Relaxed structures from a DFT study of N2 on Se's site in free-standing monolayer 2H-MoSe2

They can include metastable forms and reference structures, such as a clean host or a free molecule. Learned potentials proposed many of the starting structures, and made any amorphous part.

A slab (Mo36N2Se71, charge +2), relaxed in r2SCAN+rVV10:
109
Lattice="19.822 0 0 -9.911 17.1663 0 0 0 19" pbc="T T F"
Se -0.029 1.889 7.81
Se 3.339 1.89 7.807
Se 6.63 1.903 7.826
Se 9.919 1.906 7.831
Se 13.214 1.909 7.842
Se 1.656 4.806 7.807
Se 4.976 4.779 7.813
Se 8.278 4.775 7.823
Se 11.575 4.776 7.841
Se 3.312 7.649 7.825
Se 6.624 7.641 7.823
Se 9.926 7.637 7.838
Se 1.645 10.489 7.843
Se 4.96 10.497 7.83
Se 8.273 10.496 7.841
Se -0.011 13.345 7.848
Se 3.3 13.349 7.839
Se 6.61 13.349 7.842
Se -1.656 16.206 7.843
Se 1.648 16.209 7.839
Se 4.949 16.208 7.838
Se 16.521 1.914 7.873
Se -1.653 4.733 7.895
Se 14.876 4.775 7.863
Se -3.305 7.611 7.875
Se -0.011 7.632 7.854
Se 13.221 7.632 7.857
Se -4.961 10.487 7.868
Se -1.663 10.481 7.862
Se 11.57 10.494 7.858
Se -3.317 13.345 7.862
Se -6.623 13.358 7.875
Se 9.922 13.355 7.863
Se -8.29 16.227 7.897
Se -4.958 16.2 7.855
Se 8.268 16.21 7.874
Mo 3.301 0.01 9.507
Mo 6.606 0.006 9.5
Mo 9.908 0.002 9.496
Mo 1.718 2.898 9.463
Mo 4.976 2.869 9.475
Mo 8.27 2.868 9.485
Mo 11.561 2.864 9.496
Mo 14.848 2.865 9.517
Mo 0.008 5.713 9.506
Mo 3.322 5.735 9.475
Mo 6.621 5.729 9.477
Mo 9.918 5.727 9.494
Mo 13.217 5.723 9.515
Mo 16.525 5.702 9.543
Mo -1.654 8.573 9.525
Mo 1.657 8.578 9.5
Mo 4.967 8.587 9.485
Mo 8.268 8.585 9.494
Mo 11.566 8.584 9.512
Mo 14.865 8.576 9.527
Mo -3.31 11.44 9.524
Mo -0.004 11.438 9.509
Mo 3.305 11.439 9.495
Mo 6.611 11.44 9.496
Mo 9.914 11.444 9.515
Mo 13.209 11.445 9.527
Mo -4.965 14.307 9.525
Mo -1.658 14.304 9.51
Mo 1.647 14.302 9.499
Mo 4.953 14.302 9.499
Mo 8.255 14.286 9.518
Mo 11.549 14.32 9.544
Mo 3.301 17.164 9.499
Mo 6.592 17.156 9.51
Mo 19.769 0.034 9.563
Mo 18.173 2.797 9.562
N 0.376 2.124 10.61
Se 3.351 1.925 11.144
Se 6.623 1.921 11.147
Se 1.691 4.8 11.143
Se 4.977 4.78 11.135
Se 8.264 4.775 11.145
Se 3.324 7.635 11.146
Se 6.616 7.629 11.145
N -0.529 1.602 11.166
Se 9.909 1.911 11.152
Se 13.19 1.901 11.164
Se 16.447 1.891 11.178
Se -1.63 4.734 11.192
Se 11.556 4.768 11.161
Se 14.851 4.765 11.188
Se -3.304 7.623 11.189
Se 0.011 7.624 11.169
Se 9.909 7.628 11.161
Se 13.208 7.627 11.179
Se -4.959 10.487 11.185
Se -1.65 10.488 11.178
Se 1.657 10.486 11.16
Se 4.959 10.485 11.152
Se 8.256 10.483 11.161
Se 11.558 10.485 11.18
Se -0.001 13.35 11.164
Se 3.299 13.345 11.156
Se 6.591 13.332 11.164
Se 9.901 13.338 11.189
Se -6.612 13.353 11.19
Se -3.304 13.353 11.178
Se -8.277 16.247 11.193
Se -4.953 16.224 11.17
Se -1.652 16.218 11.16
Se 1.645 16.21 11.156
Se 4.937 16.201 11.167
Se 8.21 16.158 11.178

A slab (Mo36N2Se71, net moment 2 μB), relaxed in r2SCAN+rVV10:
109
Lattice="19.822 0 0 -9.911 17.1663 0 0 0 19" pbc="T T F"
Se 0.001 1.907 7.427
Se 3.309 1.91 7.526
Se 16.515 1.91 7.525
Se -1.656 4.77 7.525
Se 1.658 4.77 7.526
Se -8.259 16.207 7.526
Se 8.261 16.207 7.525
Se 6.607 1.909 7.567
Se 9.911 1.909 7.574
Se 13.216 1.909 7.566
Se 4.957 4.768 7.561
Se 8.26 4.768 7.575
Se 11.563 4.768 7.574
Se 14.866 4.768 7.56
Se -3.304 7.627 7.566
Se 0.001 7.632 7.554
Se 3.306 7.626 7.567
Se 6.609 7.629 7.575
Se 9.912 7.629 7.577
Se 13.215 7.629 7.574
Se -4.956 10.489 7.574
Se -1.652 10.49 7.57
Se 1.654 10.49 7.57
Se 4.958 10.489 7.574
Se 8.26 10.489 7.575
Se 11.563 10.49 7.575
Se 3.305 13.35 7.57
Se -6.609 13.351 7.567
Se -3.304 13.35 7.571
Se 0.001 13.351 7.572
Se 6.611 13.351 7.566
Se 9.912 13.35 7.561
Se -4.952 16.21 7.556
Se -1.651 16.213 7.571
Se 1.652 16.213 7.57
Se 4.953 16.21 7.554
Mo 0 0.049 9.14
Mo -1.608 2.836 9.139
Mo 1.609 2.836 9.14
Mo 3.29 0.008 9.192
Mo 6.601 0.002 9.222
Mo 9.912 0 9.229
Mo 13.223 0.002 9.22
Mo 16.534 0.008 9.191
Mo 4.938 2.859 9.212
Mo 8.255 2.861 9.23
Mo 11.569 2.861 9.229
Mo 14.886 2.859 9.211
Mo -3.293 5.706 9.211
Mo 0.001 5.704 9.191
Mo 3.294 5.706 9.212
Mo 6.603 5.719 9.229
Mo 9.912 5.721 9.233
Mo 13.22 5.719 9.228
Mo -4.952 8.578 9.229
Mo -1.649 8.575 9.22
Mo 1.651 8.575 9.221
Mo 4.954 8.578 9.23
Mo 8.259 8.583 9.234
Mo 11.564 8.583 9.233
Mo -6.609 11.448 9.23
Mo -3.304 11.443 9.229
Mo 0.001 11.442 9.227
Mo 3.306 11.443 9.229
Mo 6.611 11.448 9.229
Mo 9.912 11.449 9.228
Mo -8.267 14.321 9.212
Mo -4.96 14.31 9.222
Mo -1.653 14.306 9.228
Mo 1.655 14.306 9.227
Mo 4.962 14.31 9.22
Mo 8.268 14.321 9.211
N 0 1.907 10.366
Se 3.242 1.911 10.844
Se 16.581 1.911 10.842
Se -1.624 4.712 10.842
Se 1.625 4.712 10.843
Se -8.293 16.264 10.843
Se 8.294 16.264 10.843
Se 6.588 1.908 10.878
Se 9.912 1.907 10.886
Se 13.236 1.908 10.876
Se 4.94 4.759 10.877
Se 8.255 4.766 10.888
Se 11.569 4.766 10.887
Se 14.884 4.758 10.875
Se -3.294 7.61 10.876
Se 0.001 7.602 10.867
Se 3.295 7.61 10.877
Se 6.604 7.625 10.888
Se 9.912 7.629 10.891
Se 13.22 7.625 10.887
Se -4.955 10.489 10.886
Se -1.65 10.482 10.882
Se 1.652 10.482 10.882
Se 4.957 10.49 10.886
Se 8.261 10.496 10.888
Se 11.563 10.495 10.888
Se -6.618 13.368 10.878
Se -3.309 13.355 10.883
Se 0.001 13.351 10.884
Se 3.311 13.355 10.882
Se 6.619 13.368 10.877
Se 9.912 13.37 10.877
Se -4.978 16.226 10.868
Se -1.658 16.215 10.883
Se 1.66 16.215 10.882
Se 4.98 16.226 10.867
N 0 1.907 11.573

A slab (Mo36N2Se71), relaxed in r2SCAN+rVV10:
109
Lattice="19.822 0 0 -9.911 17.1663 0 0 0 19" pbc="T T F"
Se 0 1.888 7.539
Se 3.315 1.898 7.619
Se 16.508 1.899 7.62
Se -1.657 4.787 7.609
Se 1.657 4.787 7.609
Se 0 7.641 7.649
Se 6.607 1.908 7.672
Se 9.911 1.909 7.679
Se 13.216 1.908 7.672
Se 4.959 4.764 7.658
Se 8.261 4.766 7.676
Se 11.562 4.766 7.676
Se 14.864 4.764 7.659
Se -3.306 7.635 7.66
Se 3.307 7.635 7.66
Se 6.609 7.629 7.675
Se 9.911 7.628 7.681
Se 13.213 7.629 7.675
Se -4.957 10.492 7.679
Se -1.653 10.497 7.672
Se 1.653 10.497 7.672
Se 4.958 10.492 7.679
Se 8.261 10.491 7.682
Se 11.561 10.491 7.682
Se -6.608 13.352 7.679
Se -3.304 13.353 7.679
Se 0 13.355 7.678
Se 3.304 13.353 7.678
Se 6.609 13.352 7.68
Se 9.911 13.358 7.683
Se -8.282 16.217 7.685
Se -4.953 16.208 7.668
Se -1.651 16.215 7.677
Se 1.651 16.214 7.677
Se 4.954 16.208 7.668
Se 8.283 16.217 7.684
Mo -1.627 2.839 9.217
Mo 1.629 2.839 9.216
Mo 3.295 0.011 9.311
Mo 6.603 0.003 9.329
Mo 9.911 0.002 9.335
Mo 13.22 0.003 9.329
Mo 16.528 0.011 9.311
Mo 0 0.071 9.34
Mo 4.932 2.855 9.314
Mo 8.254 2.861 9.333
Mo 11.569 2.861 9.333
Mo 14.891 2.855 9.314
Mo -3.295 5.714 9.3
Mo 0 5.712 9.28
Mo 3.295 5.714 9.3
Mo 6.604 5.717 9.327
Mo 9.911 5.719 9.336
Mo 13.219 5.718 9.327
Mo -4.952 8.579 9.329
Mo -1.65 8.58 9.318
Mo 1.651 8.58 9.318
Mo 4.953 8.579 9.329
Mo 8.259 8.582 9.337
Mo 11.564 8.581 9.337
Mo -6.608 11.446 9.338
Mo -3.303 11.444 9.334
Mo 0 11.444 9.331
Mo 3.304 11.444 9.334
Mo 6.609 11.446 9.338
Mo 9.911 11.447 9.34
Mo -8.253 14.31 9.337
Mo -4.957 14.308 9.334
Mo -1.652 14.308 9.335
Mo 1.653 14.308 9.335
Mo 4.958 14.308 9.334
Mo 8.254 14.31 9.337
N 0 2.016 10.451
Se -1.628 4.713 10.926
Se 1.629 4.713 10.925
Se 3.228 1.919 10.953
Se 6.583 1.913 10.982
Se 9.911 1.91 10.991
Se 13.239 1.912 10.982
Se 16.594 1.918 10.953
Se 4.934 4.762 10.97
Se 8.252 4.767 10.99
Se 11.57 4.767 10.99
Se 14.888 4.762 10.97
Se -3.292 7.61 10.974
Se 0 7.602 10.961
Se 3.293 7.61 10.974
Se 6.601 7.622 10.988
Se 9.911 7.626 10.994
Se 13.222 7.622 10.988
Se -4.952 10.484 10.99
Se -1.649 10.481 10.985
Se 1.65 10.481 10.985
Se 4.953 10.484 10.99
Se 8.259 10.489 10.996
Se 11.564 10.489 10.996
Se -6.602 13.355 10.997
Se -3.304 13.353 10.992
Se 0 13.351 10.991
Se 3.305 13.353 10.991
Se 6.603 13.354 10.997
Se 9.911 13.36 10.997
Se -8.249 16.231 10.972
Se -4.968 16.226 10.982
Se -1.656 16.218 10.99
Se 1.657 16.218 10.99
Se 4.968 16.226 10.982
Se 8.249 16.23 10.973
N 0.001 1.375 11.461

A slab (Mo36N2Se71), relaxed in r2SCAN+rVV10:
109
Lattice="19.822 0 0 -9.911 17.1663 0 0 0 19" pbc="T T F"
Se 0.03 1.924 7.24
Se 16.499 1.919 7.19
Se 4.94 16.202 7.243
Se 8.261 16.189 7.191
Se 3.269 1.934 7.348
Se 6.596 1.911 7.306
Se 9.906 1.909 7.287
Se 13.21 1.913 7.267
Se 1.659 4.724 7.347
Se -1.64 4.756 7.266
Se 4.959 4.769 7.308
Se 8.261 4.771 7.298
Se 11.564 4.771 7.285
Se 14.871 4.77 7.275
Se -3.3 7.628 7.284
Se 0.003 7.61 7.3
Se 3.303 7.617 7.306
Se 6.611 7.628 7.298
Se 9.916 7.631 7.293
Se 13.219 7.63 7.291
Se -4.957 10.489 7.294
Se -1.655 10.482 7.293
Se 1.647 10.478 7.292
Se 4.956 10.484 7.287
Se 8.263 10.488 7.285
Se 11.566 10.492 7.291
Se -0.01 13.345 7.285
Se 3.294 13.34 7.271
Se 6.611 13.343 7.267
Se -6.606 13.354 7.284
Se -3.312 13.352 7.294
Se 9.916 13.353 7.276
Se -8.264 16.227 7.267
Se -4.97 16.224 7.301
Se -1.665 16.214 7.292
Se 1.638 16.209 7.271
Mo 19.721 0.031 8.832
Mo 18.147 2.756 8.831
Mo 9.909 -0.001 8.94
Mo 13.213 0 8.913
Mo 16.536 0.009 8.864
Mo 14.888 2.846 8.917
Mo 11.569 2.86 8.937
Mo -3.3 5.712 8.927
Mo 9.918 5.723 8.95
Mo 13.22 5.715 8.941
Mo -4.949 8.578 8.949
Mo -1.653 8.572 8.95
Mo 8.264 8.587 8.95
Mo 11.567 8.585 8.949
Mo -0.003 11.439 8.947
Mo 3.302 11.442 8.94
Mo 6.611 11.449 8.937
Mo -6.608 11.451 8.949
Mo 9.909 11.45 8.941
Mo -8.265 14.312 8.928
Mo -1.657 14.304 8.947
Mo 1.65 14.303 8.931
Mo 4.956 14.303 8.913
Mo 8.258 14.33 8.917
Mo 3.289 0.016 8.956
Mo 6.6 -0.001 8.957
Mo 4.965 2.878 8.978
Mo 8.264 2.862 8.953
Mo 0.007 5.701 8.956
Mo 3.324 5.721 8.978
Mo 6.613 5.724 8.961
Mo 1.648 8.575 8.957
Mo 4.959 8.585 8.953
Mo -3.306 11.442 8.95
Mo -4.965 14.309 8.95
Mo 1.589 2.823 9.057
Se -1.653 4.662 10.542
Se 4.978 16.225 10.545
Se -8.352 16.264 10.543
Se 3.348 1.898 10.638
Se 6.624 1.904 10.618
Se 9.924 1.904 10.6
Se 13.238 1.899 10.578
Se 16.581 1.863 10.565
Se 14.881 4.749 10.584
Se 1.667 4.811 10.638
Se 4.975 4.779 10.637
Se 8.273 4.769 10.612
Se 11.574 4.762 10.601
Se -3.299 7.607 10.604
Se -0.009 7.614 10.611
Se 3.31 7.644 10.618
Se 6.616 7.639 10.612
Se 9.918 7.632 10.607
Se 13.221 7.622 10.603
Se -4.957 10.488 10.606
Se -1.653 10.484 10.605
Se 1.651 10.492 10.605
Se 4.96 10.502 10.6
Se 8.26 10.502 10.601
Se 11.56 10.498 10.603
Se -6.624 13.366 10.604
Se -3.309 13.352 10.605
Se 0.003 13.352 10.598
Se 3.31 13.36 10.585
Se 6.612 13.375 10.578
Se 9.902 13.372 10.585
Se -4.973 16.211 10.612
Se -1.65 16.21 10.605
Se 1.663 16.213 10.585
Se 8.253 16.287 10.565
N 0.5 2.196 10.757
N 0.18 2.013 11.81

A slab (Mo36N2Se71, charge +1, net moment 1 μB), relaxed in r2SCAN+rVV10:
109
Lattice="19.822 0 0 -9.911 17.1663 0 0 0 19" pbc="T T F"
Se -0.009 1.913 7.579
Se 3.315 1.913 7.646
Se -8.259 16.199 7.646
Se 6.612 1.911 7.686
Se 9.914 1.91 7.698
Se 13.217 1.909 7.704
Se 16.539 1.924 7.727
Se -1.656 4.742 7.727
Se 1.654 4.771 7.668
Se 4.958 4.773 7.689
Se 8.261 4.772 7.698
Se 11.564 4.771 7.704
Se 14.869 4.767 7.706
Se -3.304 7.626 7.704
Se 0.002 7.63 7.694
Se 3.308 7.625 7.699
Se 6.61 7.63 7.7
Se 9.911 7.63 7.702
Se 13.213 7.627 7.704
Se -4.957 10.487 7.698
Se -1.65 10.487 7.699
Se 1.657 10.487 7.699
Se 4.961 10.488 7.702
Se 8.26 10.488 7.7
Se 11.561 10.487 7.698
Se -6.609 13.346 7.686
Se -3.302 13.348 7.691
Se 0.004 13.349 7.696
Se 3.309 13.349 7.699
Se 9.908 13.347 7.689
Se 6.614 13.35 7.699
Se -4.949 16.209 7.673
Se -1.647 16.213 7.691
Se 1.656 16.213 7.699
Se 4.957 16.211 7.694
Se 8.259 16.209 7.668
Mo 0.012 0.032 9.277
Mo 3.29 0.008 9.309
Mo 6.603 0.003 9.341
Mo 1.631 2.835 9.277
Mo 4.946 2.86 9.336
Mo 0.008 5.712 9.348
Mo 3.296 5.705 9.349
Mo -8.263 14.314 9.336
Mo -4.961 14.308 9.341
Mo -1.652 14.305 9.35
Mo 8.271 14.321 9.349
Mo 6.621 17.164 9.348
Mo 9.912 0.001 9.354
Mo 13.221 -0.001 9.358
Mo -1.583 2.822 9.39
Mo 8.256 2.863 9.353
Mo 11.563 2.863 9.36
Mo 14.866 2.862 9.367
Mo -3.305 5.722 9.367
Mo 6.606 5.721 9.355
Mo 9.911 5.723 9.361
Mo 13.217 5.721 9.366
Mo -1.648 8.578 9.357
Mo 1.656 8.576 9.355
Mo 4.957 8.578 9.359
Mo 8.26 8.583 9.361
Mo 11.562 8.583 9.361
Mo 14.865 8.582 9.36
Mo -6.61 11.446 9.353
Mo -3.304 11.443 9.354
Mo 0.003 11.441 9.355
Mo 3.309 11.442 9.358
Mo 6.613 11.445 9.359
Mo 9.911 11.446 9.355
Mo 1.656 14.304 9.355
Mo 4.963 14.306 9.355
N 0.107 1.846 10.447
Se 3.263 1.906 10.969
Se 6.594 1.906 11.001
Se 9.906 1.907 11.013
Se 13.209 1.903 11.02
Se 16.506 1.885 11.006
Se 1.637 4.711 10.99
Se -1.638 4.79 11.006
Se 4.95 4.757 11.006
Se 8.255 4.766 11.015
Se 11.56 4.769 11.02
Se 14.866 4.769 11.031
Se -3.302 7.637 11.02
Se 0.009 7.622 11.012
Se 3.303 7.613 11.011
Se 6.607 7.625 11.018
Se 9.91 7.63 11.02
Se 13.213 7.632 11.02
Se -4.958 10.495 11.013
Se -1.65 10.491 11.012
Se 1.655 10.486 11.013
Se 4.959 10.488 11.016
Se 8.263 10.493 11.018
Se 11.563 10.495 11.015
Se -6.613 13.364 11.001
Se -3.309 13.357 11.005
Se 0 13.352 11.01
Se 3.309 13.351 11.013
Se 6.621 13.361 11.011
Se 9.918 13.362 11.006
Se -8.279 16.249 10.969
Se -4.976 16.225 10.986
Se -1.659 16.215 11.005
Se 1.653 16.211 11.012
Se 4.967 16.209 11.012
Se 8.301 16.254 10.99
N -0.51 2.203 11.421

A slab (Mo36N2Se71, charge +1, net moment 1 μB), relaxed in r2SCAN+rVV10:
109
Lattice="19.822 0 0 -9.911 17.1663 0 0 0 19" pbc="T T F"
Se 3.346 1.898 7.825
Se 6.629 1.902 7.814
Se 9.912 1.902 7.813
Se 13.194 1.902 7.816
Se 16.476 1.899 7.827
Se -1.669 4.761 7.843
Se 1.669 4.759 7.843
Se 4.963 4.78 7.83
Se 8.264 4.778 7.816
Se 11.559 4.778 7.817
Se 14.86 4.78 7.833
Se -3.306 7.631 7.845
Se 3.307 7.63 7.843
Se 6.611 7.642 7.83
Se 9.912 7.644 7.826
Se 13.212 7.642 7.831
Se -4.958 10.494 7.842
Se -1.65 10.474 7.847
Se 1.652 10.475 7.847
Se 4.96 10.494 7.842
Se 8.263 10.504 7.838
Se 11.56 10.503 7.838
Se -3.305 13.342 7.839
Se 0.001 13.337 7.838
Se 3.307 13.342 7.84
Se -6.619 13.362 7.848
Se 6.62 13.363 7.849
Se -4.95 16.201 7.836
Se -1.649 16.201 7.826
Se 1.652 16.201 7.827
Se 4.952 16.202 7.839
Se 0 1.953 7.903
Se 0 7.596 7.866
Se 9.911 13.368 7.854
Se -8.28 16.238 7.872
Se 8.281 16.24 7.874
Mo 3.32 0.002 9.5
Mo 6.617 0 9.484
Mo 13.207 0 9.487
Mo 16.505 0.003 9.503
Mo 1.749 2.864 9.508
Mo 4.997 2.862 9.481
Mo 8.271 2.865 9.472
Mo 11.552 2.865 9.473
Mo 14.825 2.862 9.484
Mo 18.073 2.868 9.51
Mo -0.001 5.673 9.52
Mo 3.314 5.725 9.503
Mo 6.619 5.73 9.482
Mo 9.911 5.73 9.477
Mo 13.203 5.73 9.484
Mo 16.509 5.725 9.505
Mo -1.656 8.569 9.509
Mo 1.657 8.568 9.509
Mo 4.962 8.584 9.497
Mo 8.263 8.591 9.489
Mo 11.56 8.591 9.49
Mo 14.861 8.585 9.498
Mo -6.611 11.45 9.5
Mo -3.303 11.438 9.501
Mo 0.001 11.433 9.502
Mo 3.305 11.438 9.501
Mo 6.613 11.45 9.5
Mo 9.911 11.453 9.502
Mo -8.263 14.316 9.52
Mo -4.954 14.302 9.499
Mo -1.65 14.299 9.492
Mo 1.652 14.299 9.493
Mo 4.956 14.302 9.501
Mo 8.265 14.318 9.521
Mo 0.001 17.164 9.48
Mo 0.002 0.024 9.559
N -0.599 1.819 10.887
N 0.598 1.813 10.889
Se 6.644 1.909 11.14
Se 9.911 1.909 11.135
Se 13.179 1.91 11.142
Se 4.983 4.773 11.145
Se 8.269 4.771 11.136
Se 11.553 4.771 11.137
Se 14.839 4.774 11.147
Se 6.618 7.631 11.148
Se 9.911 7.631 11.144
Se 13.204 7.631 11.15
Se -1.645 16.211 11.143
Se 1.646 16.211 11.144
Se 3.413 1.902 11.162
Se 16.41 1.904 11.164
Se -1.676 4.753 11.172
Se 1.676 4.751 11.17
Se -3.316 7.63 11.164
Se 0.001 7.605 11.163
Se 3.317 7.629 11.163
Se -4.959 10.491 11.157
Se -1.651 10.482 11.162
Se 1.653 10.482 11.161
Se 4.961 10.49 11.157
Se 8.261 10.491 11.156
Se 11.562 10.491 11.156
Se -3.298 13.347 11.155
Se 0.001 13.347 11.152
Se 3.3 13.347 11.156
Se 9.912 13.349 11.174
Se -6.602 13.351 11.164
Se 6.604 13.351 11.165
Se -8.243 16.217 11.185
Se -4.937 16.209 11.153
Se 4.94 16.21 11.155
Se 8.248 16.218 11.187

A slab (Mo36N2Se71, charge +1, net moment 1 μB), relaxed in r2SCAN+rVV10:
109
Lattice="19.822 0 0 -9.911 17.1663 0 0 0 19" pbc="T T F"
Se 0.003 1.909 7.336
Se 6.6 1.911 7.337
Se 9.907 1.91 7.324
Se 13.21 1.915 7.311
Se 16.502 1.929 7.256
Se -1.657 4.768 7.304
Se 4.955 4.768 7.341
Se 8.259 4.771 7.329
Se 11.561 4.772 7.321
Se 14.865 4.774 7.32
Se -3.306 7.631 7.324
Se 0 7.613 7.339
Se 3.303 7.62 7.337
Se 6.61 7.627 7.329
Se 9.913 7.63 7.326
Se 13.214 7.631 7.326
Se -4.957 10.489 7.33
Se -1.654 10.484 7.329
Se 1.65 10.482 7.328
Se 4.956 10.485 7.324
Se 8.262 10.486 7.321
Se 11.564 10.489 7.326
Se -6.608 13.349 7.325
Se -0.005 13.349 7.324
Se 3.303 13.347 7.314
Se 6.612 13.343 7.311
Se 9.915 13.347 7.321
Se -3.31 13.352 7.33
Se -8.263 16.208 7.305
Se -4.97 16.221 7.34
Se -1.66 16.215 7.328
Se 1.648 16.213 7.314
Se 4.961 16.215 7.306
Se 8.272 16.187 7.258
Se 3.274 1.929 7.371
Se 1.656 4.732 7.371
Mo 16.56 0.023 8.934
Mo 18.126 2.824 8.908
Mo 9.858 17.148 8.911
Mo 3.282 0.016 8.995
Mo 6.602 0.002 8.992
Mo 9.911 0.001 8.979
Mo 13.218 0.007 8.964
Mo 4.96 2.868 9.008
Mo 8.261 2.864 8.987
Mo 11.566 2.864 8.977
Mo 14.876 2.854 8.969
Mo -3.304 5.72 8.978
Mo 0.004 5.695 8.995
Mo 3.312 5.721 9.008
Mo 6.611 5.724 8.993
Mo 9.913 5.723 8.984
Mo 13.213 5.721 8.981
Mo -4.956 8.58 8.987
Mo -1.656 8.574 8.988
Mo 1.651 8.577 8.992
Mo 4.959 8.582 8.987
Mo 8.262 8.584 8.984
Mo 11.563 8.583 8.985
Mo -3.306 11.443 8.987
Mo -0.001 11.44 8.984
Mo 3.305 11.443 8.979
Mo 6.612 11.444 8.977
Mo 9.909 11.443 8.981
Mo 13.212 11.445 8.987
Mo -8.26 14.305 8.979
Mo -4.965 14.305 8.989
Mo -1.655 14.306 8.984
Mo 1.655 14.307 8.974
Mo 4.964 14.304 8.964
Mo 8.259 14.317 8.97
Mo 1.613 2.838 9.076
Se 9.918 1.907 10.638
Se 13.223 1.904 10.628
Se 16.552 1.893 10.618
Se -1.659 4.711 10.61
Se 8.267 4.77 10.647
Se 11.565 4.766 10.641
Se 14.866 4.761 10.632
Se -3.306 7.621 10.645
Se -0.007 7.618 10.647
Se 6.613 7.635 10.647
Se 9.913 7.63 10.643
Se 13.214 7.626 10.643
Se -4.957 10.489 10.645
Se -1.652 10.488 10.643
Se 1.653 10.492 10.642
Se 4.959 10.496 10.638
Se 8.259 10.493 10.641
Se 11.56 10.491 10.643
Se -6.615 13.353 10.646
Se -3.306 13.352 10.643
Se 0.004 13.353 10.636
Se 3.311 13.359 10.629
Se 6.609 13.359 10.628
Se 9.905 13.354 10.633
Se -8.312 16.234 10.611
Se -4.969 16.212 10.647
Se -1.649 16.212 10.642
Se 1.663 16.215 10.629
Se 4.984 16.229 10.6
Se 8.264 16.248 10.619
Se 3.346 1.9 10.675
Se 6.623 1.905 10.652
N 0.449 2.166 10.718
Se 1.666 4.808 10.675
Se 4.972 4.777 10.665
Se 3.31 7.643 10.652
N 0.071 1.945 11.744

A slab (Mo36N2Se71, charge +1, net moment 3 μB), relaxed in r2SCAN+rVV10:
109
Lattice="19.822 0 0 -9.911 17.1663 0 0 0 19" pbc="T T F"
Se 13.201 1.912 7.334
Se 16.485 1.9 7.271
Se -1.648 4.824 7.28
Se 11.558 4.769 7.348
Se 14.861 4.774 7.331
Se -3.304 7.643 7.34
Se 13.213 7.635 7.344
Se -4.953 10.491 7.346
Se 8.258 10.484 7.348
Se 11.567 10.485 7.344
Se -6.595 13.343 7.34
Se 3.3 13.347 7.347
Se 6.605 13.337 7.334
Se 9.914 13.343 7.331
Se -8.208 16.186 7.28
Se 1.647 16.211 7.347
Se 4.942 16.204 7.325
Se 8.237 16.186 7.271
Se -0.002 1.905 7.35
Se 3.278 1.929 7.392
Se 6.599 1.911 7.368
Se 9.901 1.907 7.352
Se 1.658 4.734 7.391
Se 4.95 4.764 7.372
Se 8.254 4.77 7.361
Se 0.007 7.63 7.356
Se 3.303 7.619 7.368
Se 6.606 7.623 7.361
Se 9.907 7.626 7.35
Se -1.648 10.494 7.35
Se 1.655 10.486 7.357
Se 4.951 10.481 7.352
Se -0.002 13.35 7.352
Se -3.298 13.352 7.35
Se -4.951 16.217 7.356
Se -1.653 16.216 7.357
Mo 18.115 2.911 8.88
Mo 9.928 17.092 8.88
Mo 3.297 0.006 9.008
Mo 6.606 -0.001 9.019
Mo 9.913 0.002 9.012
Mo 13.219 0.005 8.994
Mo 16.52 0 8.961
Mo 4.954 2.864 9.036
Mo 8.26 2.863 9.019
Mo 11.56 2.859 9.004
Mo 14.876 2.855 8.977
Mo -3.298 5.724 8.983
Mo 0.003 5.713 9.008
Mo 3.307 5.718 9.036
Mo 6.605 5.72 9.025
Mo 9.913 5.723 9.012
Mo 13.216 5.726 8.998
Mo -4.955 8.584 9.004
Mo -1.653 8.585 9.006
Mo 1.651 8.581 9.019
Mo 4.958 8.581 9.019
Mo 8.261 8.583 9.012
Mo 11.56 8.581 9.006
Mo -6.606 11.443 9.004
Mo -3.304 11.443 9.009
Mo 0.003 11.444 9.013
Mo 3.307 11.444 9.012
Mo 6.604 11.441 9.004
Mo 9.916 11.443 8.998
Mo -8.254 14.308 8.983
Mo -4.953 14.301 9.006
Mo -1.65 14.307 9.013
Mo 1.651 14.304 9.007
Mo 4.963 14.305 8.994
Mo 8.26 14.316 8.977
Mo 1.605 2.833 9.09
Se 16.574 1.908 10.611
Se -1.654 4.732 10.633
Se 14.875 4.76 10.64
Se 9.909 13.362 10.641
Se -8.291 16.227 10.633
Se 4.971 16.221 10.641
Se 8.288 16.26 10.611
Se 3.325 1.891 10.694
Se 6.617 1.903 10.682
Se 9.917 1.907 10.672
Se 13.232 1.912 10.65
N 0.386 2.129 10.693
Se 1.649 4.794 10.694
Se 4.961 4.771 10.695
Se 8.266 4.771 10.677
Se 11.572 4.767 10.663
Se -3.304 7.62 10.657
Se -0.009 7.624 10.668
Se 3.305 7.639 10.682
Se 6.614 7.633 10.677
Se 9.914 7.63 10.671
Se 13.217 7.629 10.662
Se -4.957 10.489 10.665
Se -1.653 10.49 10.668
Se 1.654 10.493 10.674
Se 4.959 10.494 10.672
Se 8.263 10.498 10.663
Se 11.564 10.491 10.662
Se -3.304 13.35 10.668
Se -6.615 13.355 10.657
Se 0.002 13.352 10.67
Se 3.313 13.359 10.662
Se 6.621 13.363 10.65
Se -4.963 16.206 10.668
Se -1.648 16.212 10.674
Se 1.664 16.216 10.662
N 0.023 1.92 11.729
